Relaxed structures from a DFT study of a regular O atom near the interface of amorphous SiO2 on β-Ga2O3(-201)

They can include metastable forms and reference structures, such as a clean host or a free molecule. Learned potentials proposed many of the starting structures, and made any amorphous part.

A reaction's end (Ga60HO156Si33, charge +1), relaxed in r2SCAN:
250
Lattice="10.5862 0 0 0.3246 10.5813 0 0 0 27.0751" pbc="T T T"
Ga 7.961 0.591 0.349
Ga 4.095 6.855 0.347
Ga 10.282 2.91 0.651
Ga 1.785 4.757 0.735
O 9.75 1.135 0.832
O 3.524 5.195 0.943
O 8.039 9.395 0.902
O 2.044 0.231 0.983
O 5.806 7.182 0.968
H 2.42 9.814 1.038
O 1.456 3.001 1.14
O 9.002 6.568 1.063
O 10.792 8.968 1.22
O 6.929 1.626 1.423
O 3.019 8.12 1.401
Ga 6.378 8.847 1.382
O 4.092 2.362 1.534
O 6.315 4.46 1.478
O 9.083 3.875 1.582
O 5.091 10.091 1.572
O 0.861 6.003 1.7
Ga 9.058 8.421 2.234
Ga 0.026 0.116 2.291
Ga 7.463 3.218 2.315
Ga 4.588 4.077 2.258
Ga 5.323 1.199 2.369
Ga 6.609 6.087 2.354
Ga 2.481 2.147 2.514
Ga 1.494 7.551 2.496
Ga 9.718 5.463 2.555
Ga 3.662 9.526 2.712
O 7.26 7.968 2.989
O 0.788 1.511 3.287
O 9.5 10.023 3.28
O 5.138 5.614 3.444
O 10.104 7.304 3.417
O 1.755 9.328 3.351
O 3.464 0.725 3.508
O 5.799 2.84 3.479
O 3.005 3.685 3.476
O 7.991 5.318 3.468
O 8.563 2.244 3.639
O 6.371 0.043 3.654
O 0.169 4.36 3.723
O 2.392 6.521 3.796
O 4.677 8.422 3.775
Ga 8.022 0.597 4.203
Ga 10.237 2.681 4.232
Ga 1.853 4.832 4.289
Ga 4.112 6.772 4.366
Ga 6.342 8.967 4.354
Ga 5.597 3.09 5.292
Ga 7.777 5.239 5.319
Ga 9.938 7.336 5.302
Ga 1.542 9.427 5.269
Ga 3.424 0.934 5.383
O 3.242 9.812 5.843
O 5.115 1.406 5.89
O 7.298 3.553 5.862
O 9.479 5.654 5.886
O 1.042 7.761 5.853
O 0.05 0.053 6.015
O 6.572 6.436 6.024
O 8.702 8.526 5.97
O 7.893 0.723 6.069
O 2.252 2.151 6.092
O 10.099 2.817 6.087
O 4.437 4.267 6.098
O 1.681 4.921 6.133
O 6.032 9.169 6.14
O 3.85 7.014 6.167
Ga 0.695 1.571 7.121
Ga 8.3 2.467 7.099
Ga 10.508 4.554 7.135
Ga 2.083 6.668 7.13
Ga 9.387 10.049 7.062
Ga 6.102 0.364 7.165
Ga 2.897 3.672 7.159
Ga 5.056 5.787 7.164
Ga 7.201 7.925 7.158
Ga 4.24 8.796 7.164
O 9.503 1.225 8.104
O 0.535 6.086 8.147
O 5.454 7.543 8.132
O 2.679 8.208 8.129
O 7.633 9.681 8.107
O 4.852 10.362 8.132
O 6.782 1.883 8.189
O 1.106 3.315 8.178
O 8.956 3.955 8.176
O 3.277 5.405 8.157
O 10.419 8.947 8.238
O 1.716 0.483 8.322
O 6.118 4.709 8.331
O 8.264 6.808 8.294
O 3.932 2.603 8.388
Ga 7.787 5.148 8.943
Ga 9.945 7.286 8.86
Ga 1.51 9.399 8.884
Ga 3.381 0.944 9.012
Ga 5.601 3.063 9.004
Ga 9.349 1.345 9.96
Ga 3.13 5.523 10.018
Ga 5.272 7.668 10.005
Ga 7.435 9.823 9.986
Ga 0.958 3.425 10.065
O 7.004 8.088 10.413
O 9.165 10.243 10.411
O 4.832 5.956 10.486
O 0.425 1.764 10.59
O 2.642 3.868 10.633
O 9.82 7.313 10.704
O 4.18 8.928 10.69
O 1.314 9.428 10.71
O 5.971 0.377 10.823
O 3.148 1.145 10.816
O 7.669 5.203 10.804
O 2.017 6.777 10.762
O 5.618 3.242 10.851
O 10.356 4.577 10.939
O 8.318 2.29 11.284
Ga 7.982 7.043 11.632
Ga 10.222 9.177 11.633
Ga 0.495 6.18 11.711
Ga 5.739 4.921 11.842
Ga 2.689 8.372 11.756
Ga 1.488 0.704 11.933
Ga 6.424 1.841 11.996
Ga 8.773 4.137 12.009
Ga 4.661 10.457 11.978
Ga 3.544 2.808 12.053
O 8.645 8.66 12.48
O 6.372 6.485 12.636
O 10.381 0.171 12.665
O 2.937 10.002 12.71
O 4.762 1.591 12.81
O 0.7 7.862 12.838
O 4.195 4.429 12.871
Ga 9.125 1.408 12.974
O 1.927 2.308 12.952
O 1.428 5.153 13.021
O 8.979 5.956 12.963
O 3.656 7.28 12.987
O 6.977 3.705 13.178
O 5.701 9.377 13.191
O 7.472 0.75 13.356
O 9.688 3.106 13.37
Ga 3.091 5.702 13.635
Ga 7.477 9.516 13.57
Ga 5.381 7.641 13.722
Ga 0.845 3.544 13.762
Si 8.418 6.581 14.442
Si 0.564 7.884 14.474
O 7.38 7.85 14.545
Si 6.986 3.881 14.839
O 0.879 9.378 14.955
O 1.672 6.853 15.056
O 9.782 7.234 15.062
O 7.803 5.26 15.18
O 4.788 7.223 15.387
O 7.65 2.557 15.516
O 5.501 3.997 15.509
O 0.734 4.197 15.47
O 9.238 0.39 15.574
O 3.135 5.154 15.678
Si 1.5 5.502 15.974
Si 0.469 10.453 16.081
O 1.127 1.16 16.247
Si 8.096 1.266 16.372
O 3.253 2.765 16.375
Si 4.177 4.084 16.411
Si 4.805 8.023 16.748
O 3.842 9.354 16.831
O 6.843 0.36 16.871
O 6.332 8.488 17.102
Si 2.108 2.015 17.241
O 0.937 5.975 17.384
O 0.466 9.598 17.442
O 8.934 1.715 17.671
O 4.459 4.547 17.946
O 4.226 7.123 17.987
Si 6.71 9.793 17.964
O 2.976 1.061 18.189
O 1.296 3.006 18.244
O 8.175 4.165 18.158
Si 3.763 10.115 18.274
O 9.13 6.461 18.72
Si 8.503 2.736 18.826
Si 4.858 5.893 18.804
O 6.463 6.097 18.773
Si 10.749 6.296 18.772
O 5.325 10.132 18.795
Si 0.944 9.24 18.947
O 7.956 9.5 18.967
Si 7.902 5.47 19.084
O 2.537 9.466 19.144
O 0.724 7.689 19.316
O 7.112 2.232 19.489
Si 0.659 3.457 19.673
O 0.537 5.068 19.744
O 9.764 2.813 19.837
O 10.477 10.115 19.846
Si 8.921 9.782 20.242
O 4.31 5.909 20.332
O 7.883 4.979 20.629
O 1.543 3.022 20.938
Si 6.873 1.601 20.965
O 7.925 0.395 21.086
O 5.329 1.126 21.076
O 9.033 8.536 21.28
O 3.204 10.413 21.633
Si 4.381 5.587 21.936
O 7.317 2.729 22.034
Si 7.284 4.348 21.999
Si 4.096 0.866 22.085
O 5.717 4.707 22.16
Si 2.29 3.362 22.327
O 3.005 4.808 22.323
O 3.463 2.283 22.489
O 0.821 8.828 22.494
Si 9.761 8.653 22.727
Si 2.095 9.837 22.732
O 4.507 6.844 22.964
O 8.238 4.913 23.168
O 1.096 0.605 23.291
O 4.768 0.293 23.44
O 9.189 9.992 23.466
O 1.239 3.185 23.586
O 9.278 7.348 23.565
O 3.067 9.216 23.868
Si 8.251 6.206 24.138
Si 0.747 1.807 24.278
O 6.712 6.604 24.329
Si 5.187 7.111 24.442
Si 4.428 9.868 24.49
O 9.77 1.637 24.653
Si 8.889 0.251 24.839
O 5.448 8.688 24.784
O 7.58 0.704 25.645
O 8.752 5.782 25.604
O 4.237 6.582 25.631
O 1.51 1.559 25.724
O 3.699 0.074 25.863
O 9.869 9.749 25.889
O 1.762 9.418 26.137
O 0.23 7.265 26.299
Si 2.193 0.255 26.373
Si 0.345 8.829 26.63
O 0.16 4.647 26.737
Si 9.813 6.055 26.764

A reaction's end (Ga60HO156Si33, charge +1), relaxed in r2SCAN:
250
Lattice="10.5862 0 0 0.3246 10.5813 0 0 0 27.0751" pbc="T T T"
Ga 7.798 0.63 0.231
Ga 4.044 6.855 0.317
Ga 10.171 3.032 0.502
O 9.595 1.267 0.644
Ga 1.731 4.763 0.708
O 8.003 9.435 0.839
O 3.469 5.189 0.875
O 5.753 7.191 0.946
O 1.316 3.038 1.112
O 8.959 6.635 1.076
O 2.057 0.361 1.205
Ga 6.355 8.848 1.319
O 10.755 9.027 1.268
O 6.857 1.664 1.369
O 2.947 8.028 1.44
O 4.073 2.395 1.466
O 9 3.93 1.537
O 6.249 4.499 1.479
O 5.114 10.128 1.496
O 0.781 5.978 1.683
Ga 10.36 0.305 2.025
Ga 4.514 4.094 2.24
Ga 9.002 8.454 2.225
Ga 5.266 1.228 2.35
Ga 2.421 2.07 2.343
Ga 7.399 3.24 2.276
Ga 6.534 6.119 2.365
Ga 3.549 9.605 2.405
Ga 9.659 5.462 2.547
Ga 1.406 7.527 2.469
O 7.197 8.018 2.962
O 0.697 1.403 3.247
O 9.434 10.095 3.188
O 2.911 3.655 3.375
O 5.038 5.668 3.419
O 10.098 7.349 3.406
O 3.443 0.741 3.457
O 5.755 2.869 3.458
O 7.947 5.371 3.464
H 1.509 10.3 3.513
O 6.314 0.103 3.634
O 8.527 2.255 3.583
O 1.787 9.351 3.579
O 10.7 4.34 3.708
O 4.542 8.525 3.669
O 2.286 6.535 3.801
Ga 7.972 0.618 4.185
Ga 10.204 2.652 4.209
Ga 1.817 4.802 4.257
Ga 4.016 6.875 4.297
Ga 6.19 9.037 4.28
Ga 3.425 0.933 5.316
Ga 5.596 3.076 5.278
Ga 7.777 5.224 5.313
Ga 9.936 7.323 5.292
Ga 1.601 9.349 5.544
O 7.302 3.532 5.834
O 5.109 1.394 5.874
O 9.483 5.637 5.867
O 1.034 7.682 5.91
O 3.301 9.83 5.91
O 6.582 6.414 6.026
O 8.735 8.518 5.984
O 0.064 0.022 6.06
O 7.897 0.715 6.051
O 2.246 2.123 6.071
O 10.091 2.784 6.066
O 4.432 4.244 6.082
O 1.678 4.884 6.114
O 3.848 7.014 6.132
O 6.037 9.153 6.1
Ga 6.1 0.358 7.149
Ga 0.699 1.562 7.132
Ga 8.299 2.456 7.09
Ga 2.9 3.64 7.132
Ga 10.509 4.535 7.12
Ga 5.06 5.775 7.117
Ga 2.098 6.615 7.149
Ga 7.216 7.913 7.117
Ga 9.38 10.039 7.079
Ga 4.277 8.782 7.188
O 9.496 1.217 8.107
O 3.285 5.387 8.143
O 5.462 7.528 8.119
O 2.674 8.203 8.105
O 7.634 9.672 8.088
O 6.778 1.877 8.17
O 1.103 3.29 8.164
O 8.95 3.949 8.153
O 0.541 6.044 8.163
O 10.432 8.93 8.248
O 4.891 10.343 8.162
O 1.725 0.464 8.327
O 6.115 4.701 8.309
O 8.271 6.801 8.28
O 3.931 2.587 8.375
Ga 7.782 5.144 8.927
Ga 9.953 7.264 8.854
Ga 1.518 9.383 8.908
Ga 3.394 0.927 9.007
Ga 5.6 3.059 8.989
Ga 9.35 1.333 9.964
Ga 3.136 5.509 10.012
Ga 5.279 7.654 9.997
Ga 7.434 9.812 9.972
Ga 0.96 3.413 10.056
O 7.01 8.076 10.399
O 9.166 10.227 10.401
O 4.839 5.941 10.473
O 0.43 1.751 10.582
O 2.645 3.854 10.619
O 9.826 7.3 10.699
O 4.18 8.91 10.683
O 1.32 9.418 10.725
O 5.979 0.365 10.821
O 3.154 1.133 10.811
O 5.623 3.231 10.838
O 7.674 5.193 10.79
O 2.026 6.767 10.756
O 10.362 4.565 10.935
O 8.321 2.28 11.284
Ga 7.986 7.032 11.624
Ga 10.222 9.166 11.632
Ga 0.502 6.17 11.706
Ga 5.745 4.908 11.834
Ga 2.698 8.358 11.766
Ga 1.493 0.692 11.933
Ga 6.43 1.832 11.989
Ga 3.547 2.795 12.044
Ga 8.777 4.129 12.003
Ga 4.668 10.446 11.973
O 8.645 8.649 12.473
O 6.374 6.477 12.626
O 10.381 0.164 12.658
O 2.947 9.993 12.71
O 4.769 1.581 12.803
O 0.707 7.855 12.836
O 1.93 2.299 12.946
O 4.198 4.416 12.856
Ga 9.128 1.401 12.982
O 1.434 5.145 13.017
O 8.981 5.945 12.957
O 3.664 7.266 12.995
O 6.978 3.697 13.172
O 5.707 9.365 13.182
O 7.477 0.74 13.357
O 9.693 3.101 13.367
Ga 3.099 5.685 13.633
Ga 7.481 9.507 13.565
Ga 5.391 7.631 13.725
Ga 0.851 3.537 13.76
Si 8.421 6.572 14.437
O 7.384 7.842 14.539
Si 0.567 7.884 14.473
Si 6.985 3.872 14.835
O 0.878 9.383 14.945
O 1.674 6.855 15.058
O 9.784 7.229 15.055
O 7.801 5.252 15.173
O 4.812 7.233 15.398
O 7.656 2.55 15.508
O 5.498 3.979 15.504
O 0.74 4.194 15.466
O 9.255 0.397 15.596
O 3.144 5.154 15.664
Si 1.505 5.5 15.97
Si 0.485 10.448 16.09
O 1.137 1.159 16.276
Si 8.098 1.266 16.38
O 3.236 2.785 16.417
Si 4.181 4.089 16.417
Si 4.835 8.035 16.758
O 3.888 9.377 16.832
O 6.848 0.352 16.867
O 6.364 8.484 17.136
Si 2.105 2.015 17.285
O 0.943 5.96 17.383
O 0.506 9.568 17.434
O 8.9 1.725 17.696
O 4.478 4.569 17.941
O 4.229 7.141 17.987
Si 6.738 9.801 17.985
O 2.992 1.061 18.215
O 8.092 4.158 18.176
O 1.281 2.975 18.306
Si 3.796 10.12 18.285
O 9.128 6.444 18.706
Si 4.856 5.913 18.811
O 6.458 6.133 18.812
Si 10.749 6.289 18.767
O 5.354 10.148 18.812
Si 8.441 2.736 18.851
Si 0.99 9.223 18.941
O 7.99 9.543 18.994
Si 7.888 5.476 19.101
O 2.581 9.444 19.146
O 0.735 7.678 19.309
O 7.066 2.209 19.539
Si 0.61 3.457 19.712
O 0.524 5.07 19.748
O 9.705 2.836 19.85
O 10.546 10.121 19.834
Si 8.994 9.811 20.246
O 4.286 5.912 20.328
O 7.89 4.99 20.647
Si 6.928 1.57 21.03
O 1.414 3.051 21.033
O 8.081 0.456 21.101
O 5.466 0.914 21.241
O 9.094 8.557 21.277
O 3.294 10.315 21.715
Si 4.372 5.607 21.934
Si 7.282 4.364 22.018
Si 4.132 0.835 22.148
O 7.309 2.745 22.072
O 3.534 2.314 22.219
O 5.719 4.746 22.168
Si 2.323 3.354 22.327
O 3.009 4.815 22.335
O 0.884 8.79 22.521
Si 9.82 8.656 22.727
Si 2.151 9.794 22.804
O 4.479 6.89 22.932
O 8.239 4.929 23.19
O 1.156 0.589 23.304
O 9.292 10.014 23.456
O 9.291 7.365 23.559
O 4.593 0.493 23.66
O 1.432 3.121 23.694
O 3.057 9.215 24.01
Si 8.233 6.249 24.122
O 6.691 6.649 24.261
Si 0.889 1.75 24.366
Si 5.178 7.185 24.396
Si 4.398 9.912 24.631
O 9.887 1.648 24.709
O 5.494 8.758 24.712
Si 8.974 0.275 24.825
O 7.595 0.721 25.517
O 8.679 5.881 25.624
O 4.23 6.674 25.597
O 1.621 1.468 25.807
O 9.912 9.776 25.9
O 4.073 10.542 26.094
O 10.807 7.303 26.338
O 1.809 9.414 26.314
Si 2.254 0.22 26.645
O 10.678 4.705 26.676
Si 0.366 8.861 26.677
Si 9.758 6.126 26.768

A reaction's end (Ga60HO156Si33, charge +1), relaxed in r2SCAN:
250
Lattice="10.5862 0 0 0.3246 10.5813 0 0 0 27.0751" pbc="T T T"
Ga 4.106 6.825 0.308
Ga 7.992 0.594 0.4
H 4.28 2.357 0.457
Ga 10.273 2.89 0.63
Ga 1.759 4.779 0.708
O 9.78 1.112 0.866
O 3.529 5.143 0.872
O 5.828 7.175 0.912
O 8.052 9.398 0.925
O 1.453 3.022 1.105
O 8.955 6.525 1.069
O 2.081 0.358 1.222
Ga 6.377 8.84 1.337
O 10.761 8.887 1.276
O 6.91 1.643 1.429
O 4.167 2.386 1.415
O 3.044 7.997 1.384
O 6.285 4.471 1.487
O 5.149 10.138 1.531
O 9.078 3.851 1.576
O 0.834 5.993 1.689
Ga 0.137 0.061 2.293
Ga 7.455 3.235 2.317
Ga 4.575 4.186 2.321
Ga 6.628 6.117 2.329
Ga 9.043 8.443 2.285
Ga 2.392 2.075 2.442
Ga 3.535 9.599 2.406
Ga 5.374 1.156 2.476
Ga 1.487 7.548 2.45
Ga 9.706 5.455 2.554
O 7.216 7.977 2.986
O 0.771 1.51 3.336
O 2.994 3.66 3.346
O 1.736 9.324 3.329
O 9.539 10.031 3.289
O 3.533 0.818 3.429
O 5.115 5.712 3.418
O 10.056 7.275 3.426
O 5.713 2.86 3.459
O 7.965 5.28 3.455
O 6.411 0.054 3.677
O 8.523 2.256 3.657
O 0.172 4.348 3.706
O 4.565 8.551 3.667
O 2.358 6.502 3.766
Ga 8.075 0.577 4.226
Ga 10.209 2.685 4.228
Ga 1.868 4.801 4.254
Ga 4.056 6.899 4.292
Ga 6.231 8.994 4.303
Ga 1.544 9.433 5.245
Ga 3.421 0.948 5.319
Ga 5.596 3.079 5.301
Ga 7.774 5.231 5.313
Ga 9.938 7.328 5.306
O 1.048 7.764 5.832
O 3.237 9.842 5.817
O 5.114 1.392 5.864
O 7.293 3.543 5.85
O 9.478 5.64 5.873
O 0.048 0.049 6.009
O 6.579 6.43 6.013
O 8.719 8.523 5.985
O 7.898 0.719 6.077
O 2.254 2.158 6.059
O 10.09 2.814 6.084
O 4.428 4.268 6.065
O 1.688 4.913 6.099
O 3.852 7.04 6.118
O 6.017 9.16 6.106
Ga 0.7 1.566 7.1
Ga 8.301 2.464 7.101
Ga 2.893 3.674 7.138
Ga 10.507 4.549 7.122
Ga 5.052 5.797 7.12
Ga 2.085 6.673 7.098
Ga 7.202 7.926 7.132
Ga 4.237 8.809 7.137
Ga 9.391 10.043 7.069
Ga 6.099 0.362 7.154
O 9.505 1.223 8.102
O 3.278 5.417 8.124
O 0.538 6.087 8.118
O 5.449 7.546 8.105
O 2.681 8.214 8.102
O 7.621 9.678 8.095
O 4.853 10.363 8.118
O 6.773 1.886 8.175
O 1.109 3.316 8.159
O 8.95 3.958 8.169
O 10.425 8.943 8.239
O 1.716 0.486 8.309
O 6.109 4.714 8.305
O 8.263 6.809 8.283
O 3.93 2.608 8.365
Ga 9.946 7.279 8.849
Ga 7.776 5.153 8.928
Ga 1.516 9.399 8.875
Ga 3.381 0.949 8.994
Ga 5.596 3.072 8.989
Ga 9.352 1.343 9.956
Ga 3.129 5.53 9.991
Ga 5.271 7.67 9.978
Ga 7.432 9.821 9.977
Ga 0.959 3.426 10.05
O 7.001 8.085 10.399
O 9.164 10.24 10.399
O 4.831 5.959 10.466
O 0.428 1.766 10.578
O 2.643 3.874 10.609
O 2.019 6.779 10.749
O 9.821 7.309 10.693
O 4.18 8.927 10.676
O 1.317 9.429 10.701
O 5.974 0.378 10.817
O 3.151 1.149 10.799
O 5.615 3.244 10.837
O 7.663 5.201 10.792
O 10.357 4.578 10.927
O 8.319 2.29 11.276
Ga 7.978 7.042 11.623
Ga 10.223 9.175 11.623
Ga 0.498 6.181 11.701
Ga 2.694 8.372 11.748
Ga 5.735 4.925 11.826
Ga 1.49 0.705 11.92
Ga 6.426 1.845 11.991
Ga 3.546 2.809 12.033
Ga 8.773 4.138 11.998
Ga 4.665 10.458 11.965
O 8.643 8.658 12.467
O 6.367 6.485 12.628
O 10.381 0.172 12.651
O 2.941 10.005 12.697
O 4.762 1.592 12.797
O 0.7 7.864 12.832
O 1.928 2.312 12.936
O 4.194 4.429 12.853
Ga 9.126 1.409 12.967
O 1.428 5.156 13.012
O 8.973 5.952 12.953
O 3.655 7.281 12.989
O 6.972 3.695 13.173
O 5.703 9.377 13.179
O 7.475 0.748 13.351
O 9.689 3.108 13.36
Ga 3.093 5.698 13.624
Ga 7.478 9.514 13.56
Ga 5.381 7.643 13.721
Ga 0.847 3.545 13.752
Si 8.412 6.576 14.433
O 7.379 7.849 14.536
Si 0.559 7.888 14.469
Si 6.978 3.871 14.835
O 0.869 9.385 14.95
O 1.667 6.859 15.056
O 9.778 7.23 15.051
O 7.791 5.255 15.17
O 4.804 7.243 15.395
O 7.647 2.55 15.515
O 5.489 3.977 15.505
O 0.734 4.198 15.46
O 9.243 0.394 15.602
O 3.138 5.157 15.661
Si 1.5 5.503 15.965
Si 0.474 10.448 16.096
O 1.126 1.157 16.287
Si 8.089 1.266 16.386
O 3.221 2.787 16.42
Si 4.17 4.089 16.414
Si 4.825 8.037 16.76
O 3.877 9.378 16.84
O 6.841 0.352 16.882
O 6.353 8.485 17.142
Si 2.097 2.014 17.293
O 0.941 5.956 17.383
O 0.49 9.569 17.442
O 8.895 1.72 17.703
O 4.466 4.567 17.94
O 4.218 7.139 17.987
Si 6.728 9.798 17.997
O 2.989 1.063 18.221
O 8.078 4.148 18.173
O 1.274 2.969 18.321
Si 3.786 10.119 18.293
O 9.12 6.434 18.7
Si 4.846 5.91 18.809
O 6.448 6.132 18.804
Si 10.742 6.284 18.765
O 5.342 10.143 18.824
Si 8.431 2.73 18.856
Si 0.975 9.22 18.947
O 7.974 9.534 19.012
Si 7.877 5.471 19.09
O 2.566 9.448 19.154
O 0.724 7.673 19.311
O 7.056 2.2 19.544
Si 0.6 3.455 19.724
O 0.517 5.068 19.751
O 10.53 10.109 19.848
O 9.693 2.836 19.858
O 4.279 5.905 20.329
Si 8.978 9.803 20.265
O 7.871 4.982 20.636
Si 6.915 1.565 21.038
O 8.067 0.452 21.115
O 1.399 3.054 21.053
O 5.449 0.916 21.258
O 9.071 8.563 21.312
O 3.28 10.309 21.738
Si 4.364 5.603 21.936
Si 7.272 4.361 22.009
O 7.297 2.742 22.075
Si 4.119 0.828 22.17
O 5.709 4.737 22.172
O 3.514 2.305 22.256
Si 2.307 3.352 22.349
O 3.003 4.81 22.348
O 0.852 8.807 22.554
Si 9.789 8.667 22.766
Si 2.127 9.801 22.823
O 4.489 6.887 22.932
O 8.237 4.928 23.168
O 1.14 0.603 23.31
O 9.237 10.013 23.511
O 9.291 7.359 23.589
O 4.587 0.475 23.681
O 1.417 3.123 23.721
O 3.028 9.221 24.036
Si 8.244 6.224 24.13
O 6.709 6.652 24.276
Si 0.867 1.748 24.387
Si 5.188 7.162 24.4
O 5.464 8.738 24.747
Si 4.379 9.9 24.652
O 9.877 1.625 24.754
Si 8.961 0.254 24.897
O 8.7 5.782 25.607
O 4.255 6.604 25.59
O 7.647 0.724 25.689
O 1.608 1.442 25.825
O 9.917 9.721 25.923
O 4.048 10.545 26.116
O 10.79 7.229 26.313
O 1.792 9.363 26.349
Si 2.212 0.176 26.655
O 10.712 4.629 26.722
Si 0.348 8.778 26.694
Si 9.767 6.031 26.766
